Relaxed structures from a DFT study of gaseous 4-MeC6H4NH2; name: 4-methylaniline

They can include metastable forms and fragments. An ion may have rearranged or come apart. Learned potentials proposed many of the starting structures.

The neutral form of the molecule with SMILES Nc1ccc(C)cc1 (7 C, 9 H and 1 N atoms, singlet), relaxed in ωB97X-D3(BJ):
17
pbc="F F F"
N 2.999 0.435 0.066
C 1.612 0.226 0.05
C 0.738 1.16 0.623
C -0.641 0.971 0.559
C -1.202 -0.145 -0.074
C -2.699 -0.328 -0.168
C -0.319 -1.073 -0.64
C 1.062 -0.897 -0.584
H 3.553 -0.403 -0.021
H 3.329 1.024 0.815
H 1.146 2.044 1.124
H -1.3 1.715 1.018
H -3.093 0.086 -1.112
H -3.217 0.181 0.658
H -2.975 -1.394 -0.136
H -0.72 -1.962 -1.139
H 1.727 -1.639 -1.039

The cation of the molecule with SMILES Nc1ccc(C)cc1 (7 C, 9 H and 1 N atoms, charge +1, doublet), relaxed in ωB97X-D3(BJ):
17
pbc="F F F"
N 2.918 0.344 0.188
C 1.601 0.186 0.108
C 0.719 1.162 0.686
C -0.636 0.986 0.597
C -1.194 -0.15 -0.06
C -2.673 -0.311 -0.18
C -0.31 -1.113 -0.629
C 1.049 -0.962 -0.556
H 3.555 -0.332 -0.211
H 3.326 1.146 0.651
H 1.142 2.034 1.193
H -1.308 1.727 1.039
H -3.01 0.154 -1.125
H -3.206 0.19 0.64
H -2.964 -1.37 -0.217
H -0.731 -1.987 -1.132
H 1.722 -1.705 -0.993

The neutral form of the molecule with SMILES Cc1ccc([NH])cc1 (7 C, 8 H and 1 N atoms, doublet), relaxed in ωB97X-D3(BJ):
16
pbc="F F F"
C -2.47 0.271 0.151
C -0.973 0.14 0.056
C -0.379 -0.991 -0.543
C 0.995 -1.132 -0.608
C 1.867 -0.129 -0.065
N 3.198 -0.191 -0.09
C 1.247 1.016 0.54
C -0.127 1.137 0.592
H -2.978 -0.345 -0.605
H -2.789 1.317 0.02
H -2.826 -0.058 1.143
H -1.023 -1.769 -0.966
H 1.439 -2.015 -1.079
H 3.488 -1.057 -0.551
H 1.906 1.786 0.951
H -0.576 2.021 1.055

The cation of the molecule with SMILES Cc1ccc([NH])cc1 (7 C, 8 H and 1 N atoms, charge +1, singlet), relaxed in ωB97X-D3(BJ):
16
pbc="F F F"
C 2.438 -0.156 0.208
C 0.97 -0.036 0.044
C 0.411 1.132 -0.556
C -0.942 1.254 -0.68
C -1.835 0.191 -0.2
N -3.093 0.377 -0.353
C -1.228 -0.998 0.416
C 0.123 -1.093 0.527
H 2.994 0.509 -0.465
H 2.775 -1.197 0.096
H 2.676 0.141 1.25
H 1.08 1.917 -0.915
H -1.415 2.129 -1.135
H -3.654 -0.403 0.004
H -1.886 -1.794 0.777
H 0.587 -1.972 0.98

The anion of the molecule with SMILES Cc1ccc([NH])cc1 (7 C, 8 H and 1 N atoms, charge -1, singlet), relaxed in ωB97X-D3(BJ):
16
pbc="F F F"
C -2.484 -0.115 -0.399
C -0.993 -0.022 -0.164
C -0.326 1.222 -0.097
C 1.036 1.334 0.123
C 1.896 0.182 0.304
N 3.199 0.342 0.512
C 1.189 -1.077 0.231
C -0.184 -1.156 0.009
H -2.804 -1.168 -0.464
H -3.074 0.352 0.413
H -2.796 0.377 -1.341
H -0.913 2.144 -0.228
H 1.512 2.319 0.165
H 3.623 -0.581 0.612
H 1.768 -2.002 0.357
H -0.651 -2.151 -0.033

The neutral form of the molecule with SMILES Cc1cc[c]cc1 (7 C and 7 H atoms, doublet), relaxed in ωB97X-D3(BJ):
14
pbc="F F F"
C 1.975 -0.284 -0.121
C 0.482 -0.073 -0.017
C -0.404 -1.15 -0.164
C -1.793 -0.964 -0.094
C -2.235 0.323 0.126
C -1.424 1.428 0.281
C -0.041 1.209 0.207
H 2.522 0.383 0.562
H 2.252 -1.321 0.12
H 2.331 -0.074 -1.144
H -0.006 -2.155 -0.335
H -2.479 -1.809 -0.207
H -1.824 2.431 0.457
H 0.644 2.055 0.329

The cation of the molecule with SMILES Cc1cc[c]cc1 (7 C and 7 H atoms, charge +1, singlet), relaxed in ωB97X-D3(BJ):
14
pbc="F F F"
C 1.973 -0.282 -0.121
C 0.483 -0.073 -0.017
C -0.402 -1.153 -0.169
C -1.82 -1.011 -0.104
C -2.002 0.288 0.111
C -1.438 1.478 0.298
C -0.039 1.212 0.213
H 2.518 0.412 0.533
H 2.25 -1.309 0.153
H 2.305 -0.105 -1.156
H -0.036 -2.17 -0.347
H -2.534 -1.83 -0.217
H -1.874 2.462 0.48
H 0.616 2.08 0.343

The anion of the molecule with SMILES Cc1cc[c]cc1 (7 C and 7 H atoms, charge -1, singlet), relaxed in ωB97X-D3(BJ):
14
pbc="F F F"
C 1.997 -0.283 -0.131
C 0.501 -0.075 -0.015
C -0.405 -1.134 -0.161
C -1.791 -0.914 -0.087
C -2.406 0.345 0.137
C -1.44 1.377 0.281
C -0.049 1.195 0.212
H 2.553 0.399 0.534
H 2.28 -1.316 0.135
H 2.361 -0.102 -1.16
H -0.016 -2.15 -0.334
H -2.428 -1.808 -0.212
H -1.783 2.41 0.465
H 0.627 2.055 0.338
